Relaxed structures from a DFT study of atomic Ir adsorbed on Ir(111) precovered with 7.8 O per nm²

They can include metastable forms and reference structures, such as a clean host or a free molecule. Learned potentials proposed many of the starting structures, and made any amorphous part.

A slab (Ir97O8), relaxed in rev-vdW-DF2 with the first 64 atoms held:
105
Lattice="10.9144 0 0 -5.4572 9.4522 0 0 0 27.5" pbc="T T F"
Ir 1.364 0.788 6
Ir 4.093 0.788 6
Ir 6.822 0.788 6
Ir 9.55 0.788 6
Ir 0 3.151 6
Ir 2.729 3.151 6
Ir 5.457 3.151 6
Ir 8.186 3.151 6
Ir -1.364 5.514 6
Ir 1.364 5.514 6
Ir 4.093 5.514 6
Ir 6.822 5.514 6
Ir -2.729 7.877 6
Ir 0 7.877 6
Ir 2.729 7.877 6
Ir 5.457 7.877 6
Ir 0 0 8.228
Ir 2.729 0 8.228
Ir 5.457 0 8.228
Ir 8.186 0 8.228
Ir -1.364 2.363 8.228
Ir 1.364 2.363 8.228
Ir 4.093 2.363 8.228
Ir 6.822 2.363 8.228
Ir -2.729 4.726 8.228
Ir 0 4.726 8.228
Ir 2.729 4.726 8.228
Ir 5.457 4.726 8.228
Ir -4.093 7.089 8.228
Ir -1.364 7.089 8.228
Ir 1.364 7.089 8.228
Ir 4.093 7.089 8.228
Ir 0 1.575 10.456
Ir 2.729 1.575 10.456
Ir 5.457 1.575 10.456
Ir 8.186 1.575 10.456
Ir -1.364 3.938 10.456
Ir 1.364 3.938 10.456
Ir 4.093 3.938 10.456
Ir 6.822 3.938 10.456
Ir -2.729 6.301 10.456
Ir 0 6.301 10.456
Ir 2.729 6.301 10.456
Ir 5.457 6.301 10.456
Ir -4.093 8.665 10.456
Ir -1.364 8.665 10.456
Ir 1.364 8.665 10.456
Ir 4.093 8.665 10.456
Ir 1.364 0.788 12.684
Ir 4.093 0.788 12.684
Ir 6.822 0.788 12.684
Ir 9.55 0.788 12.684
Ir 0 3.151 12.684
Ir 2.729 3.151 12.684
Ir 5.457 3.151 12.684
Ir 8.186 3.151 12.684
Ir -1.364 5.514 12.684
Ir 1.364 5.514 12.684
Ir 4.093 5.514 12.684
Ir 6.822 5.514 12.684
Ir -2.729 7.877 12.684
Ir 0 7.877 12.684
Ir 2.729 7.877 12.684
Ir 5.457 7.877 12.684
Ir 0.011 0.002 14.911
Ir 2.725 0.002 14.861
Ir 1.368 2.353 14.911
Ir 4.111 2.367 14.904
Ir 9.533 2.373 14.931
Ir 0.004 4.731 14.865
Ir 2.719 4.732 14.92
Ir 5.469 4.719 14.881
Ir -1.361 7.104 14.897
Ir 1.361 7.091 14.934
Ir 4.083 7.095 14.92
Ir 6.827 7.072 14.904
Ir -0.011 9.442 14.897
Ir 2.727 9.447 14.865
Ir 6.828 2.355 14.95
Ir -2.718 4.725 14.95
Ir 2.744 1.592 17.101
Ir 1.402 3.923 17.099
Ir 4.093 3.941 17.065
Ir 0.05 6.341 17.145
Ir 5.455 6.3 17.065
Ir -4.1 8.643 17.101
Ir 1.355 8.601 17.145
Ir 4.125 8.639 17.099
Ir 0.107 1.513 17.179
Ir 5.454 1.61 17.169
Ir 8.197 1.585 17.192
Ir -1.367 3.924 17.192
Ir 6.819 3.939 17.189
Ir -2.761 6.287 17.169
Ir 2.702 6.317 17.165
Ir -1.353 8.658 17.225
O 6.82 0.716 18.428
O 9.595 0.706 18.438
O 0.093 3.152 18.438
O -1.304 5.551 18.428
O 4.04 0.864 18.463
O -2.821 7.884 18.463
O 6.34 4.216 19.131
O 3.144 6.062 19.125
Ir 4.74 5.14 19.23

A slab (Ir97O8), relaxed in rev-vdW-DF2 with the first 64 atoms held:
105
Lattice="10.9144 0 0 -5.4572 9.4522 0 0 0 27.5" pbc="T T F"
Ir 1.364 0.788 6
Ir 4.093 0.788 6
Ir 6.822 0.788 6
Ir 9.55 0.788 6
Ir 0 3.151 6
Ir 2.729 3.151 6
Ir 5.457 3.151 6
Ir 8.186 3.151 6
Ir -1.364 5.514 6
Ir 1.364 5.514 6
Ir 4.093 5.514 6
Ir 6.822 5.514 6
Ir -2.729 7.877 6
Ir 0 7.877 6
Ir 2.729 7.877 6
Ir 5.457 7.877 6
Ir 0 0 8.228
Ir 2.729 0 8.228
Ir 5.457 0 8.228
Ir 8.186 0 8.228
Ir -1.364 2.363 8.228
Ir 1.364 2.363 8.228
Ir 4.093 2.363 8.228
Ir 6.822 2.363 8.228
Ir -2.729 4.726 8.228
Ir 0 4.726 8.228
Ir 2.729 4.726 8.228
Ir 5.457 4.726 8.228
Ir -4.093 7.089 8.228
Ir -1.364 7.089 8.228
Ir 1.364 7.089 8.228
Ir 4.093 7.089 8.228
Ir 0 1.575 10.456
Ir 2.729 1.575 10.456
Ir 5.457 1.575 10.456
Ir 8.186 1.575 10.456
Ir -1.364 3.938 10.456
Ir 1.364 3.938 10.456
Ir 4.093 3.938 10.456
Ir 6.822 3.938 10.456
Ir -2.729 6.301 10.456
Ir 0 6.301 10.456
Ir 2.729 6.301 10.456
Ir 5.457 6.301 10.456
Ir -4.093 8.665 10.456
Ir -1.364 8.665 10.456
Ir 1.364 8.665 10.456
Ir 4.093 8.665 10.456
Ir 1.364 0.788 12.684
Ir 4.093 0.788 12.684
Ir 6.822 0.788 12.684
Ir 9.55 0.788 12.684
Ir 0 3.151 12.684
Ir 2.729 3.151 12.684
Ir 5.457 3.151 12.684
Ir 8.186 3.151 12.684
Ir -1.364 5.514 12.684
Ir 1.364 5.514 12.684
Ir 4.093 5.514 12.684
Ir 6.822 5.514 12.684
Ir -2.729 7.877 12.684
Ir 0 7.877 12.684
Ir 2.729 7.877 12.684
Ir 5.457 7.877 12.684
Ir 0.012 0.001 14.911
Ir 1.357 2.359 14.895
Ir 4.113 2.367 14.901
Ir 6.839 2.371 14.916
Ir 9.538 2.371 14.921
Ir 0.002 4.747 14.895
Ir 2.718 4.73 14.921
Ir 5.467 4.723 14.884
Ir -1.365 7.085 14.864
Ir 1.363 7.088 14.945
Ir 4.082 7.095 14.921
Ir 6.826 7.069 14.905
Ir -2.715 9.445 14.894
Ir -0.016 9.444 14.898
Ir 2.709 9.441 14.898
Ir -2.72 4.725 14.952
Ir 2.781 1.592 17.059
Ir 5.423 1.607 17.115
Ir 1.4 3.923 17.105
Ir 4.082 3.899 17.08
Ir 5.45 6.309 17.069
Ir 4.121 8.644 17.095
Ir -4.082 8.658 17.083
Ir 0.098 1.518 17.171
Ir 8.191 1.62 17.173
Ir -1.386 3.904 17.18
Ir 6.805 3.946 17.18
Ir -2.786 6.299 17.186
Ir 0.036 6.293 17.201
Ir 2.735 6.294 17.154
Ir -1.386 8.711 17.219
Ir 1.388 8.652 17.18
O 9.593 0.704 18.436
O 6.77 0.855 18.43
O 0.092 3.14 18.435
O -1.386 5.49 18.437
O -2.831 7.911 18.481
O 0.029 7.881 18.471
O 6.337 4.205 19.122
O 3.143 6.056 19.122
Ir 4.739 5.131 19.23

A slab (Ir97O8), relaxed in rev-vdW-DF2 with the first 64 atoms held:
105
Lattice="10.9144 0 0 -5.4572 9.4522 0 0 0 27.5" pbc="T T F"
Ir 1.364 0.788 6
Ir 4.093 0.788 6
Ir 6.822 0.788 6
Ir 9.55 0.788 6
Ir 0 3.151 6
Ir 2.729 3.151 6
Ir 5.457 3.151 6
Ir 8.186 3.151 6
Ir -1.364 5.514 6
Ir 1.364 5.514 6
Ir 4.093 5.514 6
Ir 6.822 5.514 6
Ir -2.729 7.877 6
Ir 0 7.877 6
Ir 2.729 7.877 6
Ir 5.457 7.877 6
Ir 0 0 8.228
Ir 2.729 0 8.228
Ir 5.457 0 8.228
Ir 8.186 0 8.228
Ir -1.364 2.363 8.228
Ir 1.364 2.363 8.228
Ir 4.093 2.363 8.228
Ir 6.822 2.363 8.228
Ir -2.729 4.726 8.228
Ir 0 4.726 8.228
Ir 2.729 4.726 8.228
Ir 5.457 4.726 8.228
Ir -4.093 7.089 8.228
Ir -1.364 7.089 8.228
Ir 1.364 7.089 8.228
Ir 4.093 7.089 8.228
Ir 0 1.575 10.456
Ir 2.729 1.575 10.456
Ir 5.457 1.575 10.456
Ir 8.186 1.575 10.456
Ir -1.364 3.938 10.456
Ir 1.364 3.938 10.456
Ir 4.093 3.938 10.456
Ir 6.822 3.938 10.456
Ir -2.729 6.301 10.456
Ir 0 6.301 10.456
Ir 2.729 6.301 10.456
Ir 5.457 6.301 10.456
Ir -4.093 8.665 10.456
Ir -1.364 8.665 10.456
Ir 1.364 8.665 10.456
Ir 4.093 8.665 10.456
Ir 1.364 0.788 12.684
Ir 4.093 0.788 12.684
Ir 6.822 0.788 12.684
Ir 9.55 0.788 12.684
Ir 0 3.151 12.684
Ir 2.729 3.151 12.684
Ir 5.457 3.151 12.684
Ir 8.186 3.151 12.684
Ir -1.364 5.514 12.684
Ir 1.364 5.514 12.684
Ir 4.093 5.514 12.684
Ir 6.822 5.514 12.684
Ir -2.729 7.877 12.684
Ir 0 7.877 12.684
Ir 2.729 7.877 12.684
Ir 5.457 7.877 12.684
Ir -1.362 2.358 14.919
Ir 1.353 2.358 14.902
Ir 4.096 2.357 14.904
Ir 6.837 2.369 14.917
Ir 0.002 4.742 14.894
Ir 2.732 4.743 14.893
Ir 5.466 4.724 14.882
Ir 8.17 4.732 14.924
Ir -4.083 7.09 14.927
Ir -1.366 7.087 14.863
Ir 1.364 7.086 14.94
Ir 4.081 7.101 14.933
Ir -5.441 9.434 14.899
Ir -2.714 9.444 14.895
Ir -0.015 9.445 14.9
Ir 2.709 9.441 14.9
Ir 2.795 1.634 17.121
Ir 5.395 1.608 17.116
Ir -1.356 3.922 17.097
Ir 1.382 3.942 17.061
Ir 4.082 3.9 17.075
Ir 5.448 6.308 17.071
Ir 4.107 8.65 17.113
Ir -0.006 1.648 17.176
Ir 8.22 1.641 17.173
Ir 6.807 3.942 17.169
Ir -2.758 6.271 17.186
Ir 0.051 6.252 17.208
Ir 2.745 6.298 17.162
Ir -4.098 8.629 17.162
Ir 1.39 8.642 17.173
Ir -1.355 8.682 17.207
O 1.427 0.859 18.39
O 6.779 0.873 18.389
O -1.368 5.411 18.45
O 9.562 0.734 18.453
O 0.053 7.848 18.471
O -2.763 7.856 18.477
O 6.342 4.199 19.11
O 3.143 6.042 19.123
Ir 4.74 5.121 19.233

A slab (Ir97O8), relaxed in rev-vdW-DF2 with the first 64 atoms held:
105
Lattice="10.9144 0 0 -5.4572 9.4522 0 0 0 27.5" pbc="T T F"
Ir 1.364 0.788 6
Ir 4.093 0.788 6
Ir 6.822 0.788 6
Ir 9.55 0.788 6
Ir 0 3.151 6
Ir 2.729 3.151 6
Ir 5.457 3.151 6
Ir 8.186 3.151 6
Ir -1.364 5.514 6
Ir 1.364 5.514 6
Ir 4.093 5.514 6
Ir 6.822 5.514 6
Ir -2.729 7.877 6
Ir 0 7.877 6
Ir 2.729 7.877 6
Ir 5.457 7.877 6
Ir 0 0 8.228
Ir 2.729 0 8.228
Ir 5.457 0 8.228
Ir 8.186 0 8.228
Ir -1.364 2.363 8.228
Ir 1.364 2.363 8.228
Ir 4.093 2.363 8.228
Ir 6.822 2.363 8.228
Ir -2.729 4.726 8.228
Ir 0 4.726 8.228
Ir 2.729 4.726 8.228
Ir 5.457 4.726 8.228
Ir -4.093 7.089 8.228
Ir -1.364 7.089 8.228
Ir 1.364 7.089 8.228
Ir 4.093 7.089 8.228
Ir 0 1.575 10.456
Ir 2.729 1.575 10.456
Ir 5.457 1.575 10.456
Ir 8.186 1.575 10.456
Ir -1.364 3.938 10.456
Ir 1.364 3.938 10.456
Ir 4.093 3.938 10.456
Ir 6.822 3.938 10.456
Ir -2.729 6.301 10.456
Ir 0 6.301 10.456
Ir 2.729 6.301 10.456
Ir 5.457 6.301 10.456
Ir -4.093 8.665 10.456
Ir -1.364 8.665 10.456
Ir 1.364 8.665 10.456
Ir 4.093 8.665 10.456
Ir 1.364 0.788 12.684
Ir 4.093 0.788 12.684
Ir 6.822 0.788 12.684
Ir 9.55 0.788 12.684
Ir 0 3.151 12.684
Ir 2.729 3.151 12.684
Ir 5.457 3.151 12.684
Ir 8.186 3.151 12.684
Ir -1.364 5.514 12.684
Ir 1.364 5.514 12.684
Ir 4.093 5.514 12.684
Ir 6.822 5.514 12.684
Ir -2.729 7.877 12.684
Ir 0 7.877 12.684
Ir 2.729 7.877 12.684
Ir 5.457 7.877 12.684
Ir 5.476 0.01 14.93
Ir 8.205 0.011 14.919
Ir 4.09 2.345 14.921
Ir 1.367 2.377 14.889
Ir 6.823 2.367 14.865
Ir 9.551 2.355 14.933
Ir -0.005 4.711 14.906
Ir 2.73 4.725 14.923
Ir 5.467 4.737 14.912
Ir 8.17 4.725 14.94
Ir -4.076 7.095 14.925
Ir -1.379 7.083 14.892
Ir 1.366 7.102 14.896
Ir 4.1 7.083 14.86
Ir -2.742 9.446 14.9
Ir 5.44 9.446 14.897
Ir 0.011 6.308 17.043
Ir 0.028 1.573 17.113
Ir 2.723 1.581 17.101
Ir -1.303 3.94 17.128
Ir 4.068 3.976 17.099
Ir 2.754 6.26 17.092
Ir 5.486 6.288 17.117
Ir -1.358 8.66 17.064
Ir 5.393 1.547 17.208
Ir 8.262 1.54 17.192
Ir 1.406 3.961 17.177
Ir 6.781 3.985 17.188
Ir -2.707 6.323 17.186
Ir 1.31 8.602 17.162
Ir -4.024 8.653 17.199
Ir 4.108 8.672 17.208
O 6.823 0.75 18.426
O 8.208 3.171 18.409
O 2.695 7.762 18.44
O 1.388 0.862 18.463
O 5.35 3.182 18.461
O 5.497 7.794 18.458
O 0.976 4.261 19.135
O -2.217 6.113 19.111
Ir -0.592 5.234 19.251

A slab (Ir97O8), relaxed in rev-vdW-DF2 with the first 64 atoms held:
105
Lattice="10.9144 0 0 -5.4572 9.4522 0 0 0 27.5" pbc="T T F"
Ir 1.364 0.788 6
Ir 4.093 0.788 6
Ir 6.822 0.788 6
Ir 9.55 0.788 6
Ir 0 3.151 6
Ir 2.729 3.151 6
Ir 5.457 3.151 6
Ir 8.186 3.151 6
Ir -1.364 5.514 6
Ir 1.364 5.514 6
Ir 4.093 5.514 6
Ir 6.822 5.514 6
Ir -2.729 7.877 6
Ir 0 7.877 6
Ir 2.729 7.877 6
Ir 5.457 7.877 6
Ir 0 0 8.228
Ir 2.729 0 8.228
Ir 5.457 0 8.228
Ir 8.186 0 8.228
Ir -1.364 2.363 8.228
Ir 1.364 2.363 8.228
Ir 4.093 2.363 8.228
Ir 6.822 2.363 8.228
Ir -2.729 4.726 8.228
Ir 0 4.726 8.228
Ir 2.729 4.726 8.228
Ir 5.457 4.726 8.228
Ir -4.093 7.089 8.228
Ir -1.364 7.089 8.228
Ir 1.364 7.089 8.228
Ir 4.093 7.089 8.228
Ir 0 1.575 10.456
Ir 2.729 1.575 10.456
Ir 5.457 1.575 10.456
Ir 8.186 1.575 10.456
Ir -1.364 3.938 10.456
Ir 1.364 3.938 10.456
Ir 4.093 3.938 10.456
Ir 6.822 3.938 10.456
Ir -2.729 6.301 10.456
Ir 0 6.301 10.456
Ir 2.729 6.301 10.456
Ir 5.457 6.301 10.456
Ir -4.093 8.665 10.456
Ir -1.364 8.665 10.456
Ir 1.364 8.665 10.456
Ir 4.093 8.665 10.456
Ir 1.364 0.788 12.684
Ir 4.093 0.788 12.684
Ir 6.822 0.788 12.684
Ir 9.55 0.788 12.684
Ir 0 3.151 12.684
Ir 2.729 3.151 12.684
Ir 5.457 3.151 12.684
Ir 8.186 3.151 12.684
Ir -1.364 5.514 12.684
Ir 1.364 5.514 12.684
Ir 4.093 5.514 12.684
Ir 6.822 5.514 12.684
Ir -2.729 7.877 12.684
Ir 0 7.877 12.684
Ir 2.729 7.877 12.684
Ir 5.457 7.877 12.684
Ir 0.017 0.007 14.931
Ir -1.361 2.358 14.923
Ir 1.375 2.369 14.863
Ir 4.097 2.351 14.915
Ir 6.821 2.378 14.886
Ir -2.724 4.722 14.947
Ir 0.001 4.745 14.899
Ir 2.712 4.727 14.933
Ir 5.464 4.718 14.882
Ir -4.088 7.089 14.923
Ir -1.365 7.085 14.862
Ir 1.365 7.085 14.942
Ir 4.079 7.075 14.893
Ir -2.713 9.447 14.898
Ir -0.016 9.444 14.899
Ir 2.71 9.442 14.901
Ir 2.802 1.599 17.136
Ir 5.428 1.595 17.123
Ir 8.185 1.571 17.102
Ir 1.377 3.93 17.117
Ir 4.071 3.891 17.08
Ir 5.445 6.297 17.068
Ir 4.092 8.644 17.063
Ir -0.039 1.543 17.186
Ir -1.408 3.856 17.175
Ir 6.805 3.935 17.17
Ir -2.783 6.282 17.168
Ir 0.047 6.291 17.198
Ir 2.736 6.284 17.163
Ir -4.144 8.628 17.169
Ir -1.354 8.689 17.206
Ir 1.424 8.657 17.188
O 1.425 0.819 18.4
O 6.826 0.871 18.432
O -1.393 5.459 18.401
O 0.045 3.151 18.45
O -2.785 7.856 18.458
O 0.058 7.875 18.47
O 6.336 4.186 19.109
O 3.151 6.054 19.122
Ir 4.741 5.119 19.232
